Relaxed structures: amorphous Fe76Co14Hf10

A learned potential made each cell by melting and quenching, and DFT then relaxed it at 0 K.

A cell of the glass, with its volume free (14 Co, 76 Fe and 10 Hf atoms), relaxed in r2SCAN:
100
Lattice="10.8583 0 0 0 10.8583 0 0 0 10.8583" pbc="T T T"
Fe 0.007 2.107 0.011
Fe 7.619 6.436 0.142
Fe 4.923 7.592 0.078
Fe 6.652 9.483 0.111
Hf 8.213 1.484 0.523
Fe 10.326 10.605 0.918
Co 3.859 1.472 1.048
Fe 0.817 4.353 0.961
Fe 0.225 8.403 1.103
Fe 5.693 5.473 1.339
Fe 4.061 9.557 1.441
Fe 5.798 0.32 1.621
Fe 5.804 2.803 1.607
Co 9.79 5.689 1.742
Fe 8.783 8.004 1.668
Fe 7.909 4.091 1.788
Fe 1.493 6.486 1.794
Fe 3.777 7.153 2.094
Fe 6.142 8.185 2.161
Fe 7.92 10.173 2.236
Fe 9.991 3.252 2.319
Hf 3.486 4.373 2.373
Hf 1.518 1.869 2.515
Fe 9.773 1.031 2.842
Fe 7.617 6.184 2.785
Fe 7.291 1.625 3.016
Hf 1.817 8.954 3.015
Fe 10.005 9.495 3.169
Co 3.344 0.096 3.337
Fe 0.816 4.827 3.343
Fe 10.474 7.067 3.502
Fe 4.489 2.106 3.703
Fe 6.48 3.984 3.672
Fe 5.387 6.329 3.716
Co 6.033 10.429 3.785
Fe 9.247 5.009 4.18
Fe 2.776 6.415 4.24
Fe 4.416 8.698 4.209
Hf 7.809 8.212 4.381
Fe 0.364 0.148 4.535
Fe 8.479 0.085 4.691
Fe 8.647 2.615 4.661
Co 0.121 3.073 4.694
Co 2.471 3.925 4.75
Fe 4.724 4.445 5.103
Fe 6.329 1.634 5.222
Fe 0.084 8.655 5.253
Co 7.142 5.543 5.434
Fe 4.482 0.173 5.537
Fe 2.42 9.809 5.546
Hf 2.203 1.563 5.573
Fe 0.633 5.857 5.638
Co 4.874 7.051 5.89
Fe 6.676 10.026 6.058
Fe 9.255 6.74 6.214
Fe 9.394 4.036 6.418
Fe 2.521 7.675 6.36
Fe 10.402 1.479 6.475
Fe 6.92 3.41 6.602
Fe 3.042 5.353 6.595
Fe 9.163 9.552 6.677
Co 8.106 1.144 6.835
Fe 4.119 2.775 6.802
Fe 7.007 7.681 6.866
Fe 1.086 3.788 6.962
Fe 4.748 9.114 7.207
Fe 5.367 5.331 7.341
Co 0.819 10.41 7.256
Fe 0.232 7.868 7.457
Fe 3.143 0.121 7.703
Fe 5.622 0.904 7.68
Co 10.354 5.489 7.959
Hf 7.854 5.297 8.387
Fe 1.739 6.295 8.416
Co 2.425 8.878 8.43
Fe 1.358 1.864 8.472
Fe 9.918 2.963 8.513
Fe 8.867 7.967 8.494
Fe 7.2 10.057 8.496
Fe 5.587 3.326 8.611
Fe 3.982 7.104 8.636
Fe 3.27 4.275 8.706
Fe 7.677 2.216 8.813
Hf 9.823 0.257 8.965
Fe 6.405 7.777 9.099
Fe 3.72 1.776 9.235
Fe 0.918 4.183 9.438
Fe 0.322 8.982 9.552
Fe 4.551 9.849 9.646
Co 5.446 5.566 9.729
Fe 5.818 1.331 10.223
Hf 10.589 6.557 10.279
Fe 6.922 3.827 10.531
Co 8.911 9.142 10.489
Fe 9.375 4.136 10.623
Hf 1.984 10.853 10.62
Fe 2.296 2.847 10.817
Fe 4.488 3.645 10.754
Fe 2.967 5.672 10.767
Fe 2.467 8.086 10.829

A cell of the glass, with its volume free (14 Co, 76 Fe and 10 Hf atoms), relaxed in r2SCAN:
100
Lattice="10.8468 0 0 0 10.8468 0 0 0 10.8468" pbc="T T T"
Fe 4.198 8.475 0.039
Fe 10.007 0.126 0.346
Fe 3.662 6.038 0.332
Hf 7.123 0.85 0.367
Hf 1.039 5.873 0.423
Fe 4.368 10.78 0.628
Fe 9.743 4.24 0.757
Fe 1.777 10.201 0.884
Co 7.411 3.392 0.973
Fe 0.734 1.84 1.119
Fe 4.959 2.299 1.068
Fe 6.176 9.314 1.203
Fe 7.569 5.636 1.406
Fe 10.61 8.61 1.451
Fe 2.649 3.411 1.576
Fe 2.469 7.85 1.605
Fe 8.09 7.942 1.66
Fe 9.314 1.994 1.766
Fe 4.874 4.437 1.986
Fe 9.819 6.236 2.17
Hf 5.271 7.027 2.268
Fe 2.804 5.614 2.631
Fe 0.085 0.131 2.731
Fe 5.608 0.368 2.695
Fe 2.875 1.047 2.712
Fe 3.802 9.51 2.725
Hf 8.365 10.28 2.787
Fe 7.243 2.12 2.879
Hf 0.434 3.903 3.076
Fe 0.974 6.867 3.215
Fe 8.773 4.173 3.289
Co 1.406 9.231 3.405
Fe 6.605 4.822 3.638
Fe 8.017 6.808 3.766
Fe 9.949 8.28 3.778
Fe 5.987 9.071 3.753
Hf 5.054 2.59 4.045
Fe 2.733 3.497 3.988
Fe 9.342 1.64 4.117
Co 4.344 5.296 4.329
Fe 3.207 7.593 4.371
Fe 0.909 1.497 4.562
Co 10.209 5.839 4.61
Fe 7.068 0.556 4.915
Co 4.702 0.029 4.95
Fe 5.974 6.929 4.963
Fe 7.56 3.034 5.211
Co 2.003 5.64 5.248
Fe 7.686 8.834 5.321
Fe 2.302 9.968 5.406
Fe 3.094 1.555 5.617
Fe 9.913 3.445 5.552
Fe 0.86 7.768 5.603
Hf 10.102 10.223 5.574
Fe 8.142 5.423 5.816
Fe 1.354 3.41 6.046
Fe 5.911 4.558 6.033
Fe 4.733 8.773 5.97
Fe 3.653 3.808 6.203
Fe 9.432 7.57 6.266
Fe 4.26 6.251 6.6
Fe 8.816 1.451 6.666
Co 1.078 0.918 6.865
Co 10.514 5.293 6.889
Hf 5.757 1.954 6.98
Fe 6.489 10.11 7.116
Fe 2.621 7.858 7.186
Fe 6.608 7.497 7.272
Fe 3.754 10.716 7.335
Fe 8.375 3.625 7.706
Fe 0.92 9.498 7.675
Fe 10.843 2.762 7.95
Fe 2.726 2.231 8.151
Hf 2.049 5.129 8.175
Fe 6.511 5.187 8.223
Fe 8.629 6.326 8.204
Fe 4.576 3.925 8.334
Fe 8.668 8.922 8.27
Co 9.916 0.106 8.426
Fe 0.143 7.202 8.351
Fe 4.53 8.608 8.38
Fe 7.713 0.792 8.671
Fe 4.372 6.328 8.969
Fe 10.297 4.813 9.216
Fe 4.865 1.231 9.395
Fe 0.93 0.801 9.512
Co 6.673 2.852 9.485
Fe 6.054 9.893 9.545
Co 2.857 10.189 9.451
Fe 2.236 7.823 9.665
Fe 9.377 2.367 9.967
Co 8.084 4.801 9.991
Fe 0.108 9.068 9.955
Fe 1.131 3.272 10.108
Hf 6.669 7.316 10.092
Co 3.499 3.827 10.312
Fe 9.433 6.934 10.525
Fe 5.725 4.738 10.593
Co 8.454 9.333 10.65
Fe 2.798 1.542 10.791

A cell of the glass, with its volume free (14 Co, 76 Fe and 10 Hf atoms), relaxed in r2SCAN:
100
Lattice="10.8505 0 0 0 10.8505 0 0 0 10.8505" pbc="T T T"
Fe 10.791 0.22 0.012
Fe 3.938 9.892 0.055
Hf 7.118 10.499 0.067
Fe 6.604 2.302 0.21
Fe 1.607 8.94 0.297
Fe 3.723 7.489 0.543
Fe 2.708 2.986 0.602
Co 2.207 0.577 0.807
Hf 9.886 6.453 0.943
Co 9.519 9.212 0.861
Fe 8.982 2.127 1.11
Fe 7.563 7.895 1.247
Fe 5.744 6.353 1.425
Fe 3.661 5.125 1.55
Fe 5.012 0.539 1.659
Fe 7.039 4.235 1.694
Fe 5.405 8.929 1.7
Co 4.813 2.833 1.788
Fe 1.168 4.664 1.761
Co 1.802 7.086 1.905
Fe 0.641 1.961 2.107
Fe 9.415 0.248 2.295
Fe 9.651 4.101 2.342
Fe 3.212 9.342 2.401
Fe 7.135 1.54 2.487
Hf 0.705 9.746 2.758
Fe 7.43 9.974 2.848
Fe 2.989 0.828 2.97
Fe 4.12 7.183 3.115
Co 2.907 3.144 3.158
Fe 7.974 5.867 3.22
Fe 9.159 8.237 3.204
Fe 6.543 7.77 3.403
Fe 10.826 6.343 3.485
Fe 2.456 5.448 3.657
Fe 9.671 2.2 3.906
Hf 5.232 4.763 3.903
Co 5.41 10.526 3.865
Fe 7.508 3.362 3.986
Fe 0.772 3.823 3.973
Fe 5.22 1.986 4.055
Co 1.906 7.767 4.177
Fe 1.185 1.459 4.485
Co 9.613 10.306 4.465
Fe 9.557 4.666 4.759
Fe 7.585 0.947 4.855
Fe 4.006 9.035 4.95
Fe 3.531 0.838 5.303
Fe 8.713 6.912 5.34
Co 1.548 10.073 5.317
Fe 5.969 6.85 5.392
Fe 10.723 8.314 5.414
Fe 3.595 6.43 5.459
Hf 7.336 9.137 5.589
Fe 7.299 4.95 5.829
Fe 0.996 5.775 5.767
Hf 2.963 3.605 5.936
Fe 10.151 1.123 6.032
Fe 8.53 2.956 6.192
Fe 0.228 3.265 6.232
Fe 5.849 2.734 6.273
Fe 5.565 0.075 6.493
Fe 2.165 8.009 6.544
Co 1.639 1.143 6.908
Fe 5.145 5.213 6.924
Fe 9.506 9.971 6.856
Co 9.469 5.31 7.004
Fe 3.135 10.096 7.165
Fe 7.94 0.958 7.356
Hf 4.863 8.039 7.397
Fe 3.933 1.516 7.681
Fe 2.899 5.912 7.701
Fe 9.321 7.824 7.68
Fe 7.18 6.717 7.851
Fe 0.636 6.889 7.99
Fe 0.696 9.474 7.977
Co 0.934 4.52 8.094
Fe 9.681 3.274 8.302
Fe 7.185 9.585 8.261
Fe 10.7 1.04 8.436
Hf 7 3.977 8.468
Fe 4.024 3.777 8.624
Fe 6.122 1.46 8.741
Fe 1.964 2.535 8.836
Fe 4.872 10.289 8.854
Fe 2.816 8.29 9.107
Co 9.326 10.057 9.214
Fe 2.298 0.107 9.301
Fe 9.599 5.72 9.263
Fe 4.795 6.097 9.353
Fe 8.563 1.594 9.649
Co 10.772 8.097 9.846
Fe 8.324 8.002 9.863
Fe 5.82 8.181 10.069
Fe 4.267 1.549 10.247
Hf 1.931 5.803 10.234
Fe 7.161 5.975 10.386
Hf 0.102 3.201 10.593
Fe 8.462 4.032 10.689
Fe 5.178 4.226 10.731

A cell of the glass, with its volume free (14 Co, 76 Fe and 10 Hf atoms), relaxed in r2SCAN:
100
Lattice="10.8437 0 0 0 10.8437 0 0 0 10.8437" pbc="T T T"
Fe 7.728 7.973 0.093
Fe 0.704 3.862 0.187
Fe 8.7 2.449 0.29
Co 6.213 3.192 0.304
Fe 0.264 1.505 0.424
Co 4.222 4.519 0.656
Fe 5.368 8.301 0.721
Fe 7.873 4.906 0.843
Hf 2.823 2.529 0.936
Fe 0.399 9.933 0.879
Fe 6.887 1.028 1.069
Fe 2.204 5.555 1.224
Co 9.712 6.29 1.19
Fe 0.821 7.57 1.398
Fe 2.883 8.926 1.537
Co 9.332 8.834 1.659
Fe 4.493 10.797 1.725
Fe 7.073 9.694 1.752
Fe 9.827 3.777 1.883
Fe 4.354 6.584 1.929
Fe 5.076 2.412 2.135
Fe 7.096 7.122 2.248
Fe 1.746 0.472 2.303
Fe 5.961 4.787 2.302
Hf 9.479 0.758 2.506
Fe 7.569 2.898 2.578
Fe 1.005 2.761 2.787
Fe 3.412 4.417 3.181
Fe 8.319 5.178 3.387
Hf 0.673 5.523 3.429
Co 2.695 7.232 3.363
Fe 9.553 7.355 3.423
Hf 5.18 8.655 3.572
Hf 0.673 9.153 3.559
Fe 3.372 1.785 3.736
Fe 8.272 9.383 3.742
Hf 6.254 0.66 3.892
Fe 3.125 10.306 4.01
Fe 5.395 3.465 4.24
Fe 5.184 6.109 4.255
Fe 0.837 0.947 4.619
Hf 9.967 3.192 4.6
Co 7.415 7.312 4.634
Fe 2 3.367 4.987
Fe 7.47 2.727 5.061
Fe 8.909 0.531 5.231
Fe 2.846 5.737 5.404
Fe 9.468 6.128 5.414
Co 7.092 5.113 5.546
Co 3.284 8.051 5.477
Fe 0.873 7.321 5.63
Co 6.983 9.409 5.722
Fe 4.677 2.04 5.993
Fe 4.498 10.191 6.029
Hf 9.588 8.884 6.097
Fe 1.771 9.656 6.072
Fe 0.588 5.018 6.211
Fe 4.755 4.576 6.271
Co 5.397 7.343 6.343
Fe 2.512 1.258 6.475
Fe 6.721 0.708 6.686
Fe 0.432 2.666 6.914
Fe 0.138 0.361 7.007
Fe 8.807 1.992 7.029
Fe 7.688 7.093 7.015
Fe 6.558 3.064 7.163
Fe 2.609 3.949 7.277
Hf 8.964 4.476 7.345
Fe 3.604 8.397 7.842
Fe 6.083 9.462 7.838
Co 6.379 5.378 7.931
Fe 1.889 6.504 7.857
Fe 10.191 6.736 7.869
Co 0.618 8.727 7.997
Fe 8.676 10.812 8.05
Co 4.147 5.97 8.141
Fe 4.642 0.621 8.178
Fe 2.379 10.5 8.317
Fe 0.567 4.392 8.564
Fe 8.341 8.65 8.718
Hf 4.701 3.357 8.911
Fe 1.786 2.071 9.036
Fe 9.998 2.195 9.116
Co 5.882 7.608 9.11
Fe 7.07 1.444 9.259
Fe 8.11 6.287 9.349
Fe 7.501 3.833 9.396
Fe 0.139 10.641 9.384
Fe 2.624 4.723 9.709
Fe 1.798 8.668 10.013
Fe 4.154 9.518 9.953
Fe 9.662 4.733 10.092
Fe 0.767 6.35 10.086
Fe 10.124 8.255 10.215
Fe 6.467 10.101 10.177
Fe 3.556 7.005 10.309
Fe 4.804 1.195 10.521
Fe 5.87 5.809 10.592
Fe 2.406 0.153 10.738
Fe 8.86 10.634 10.71
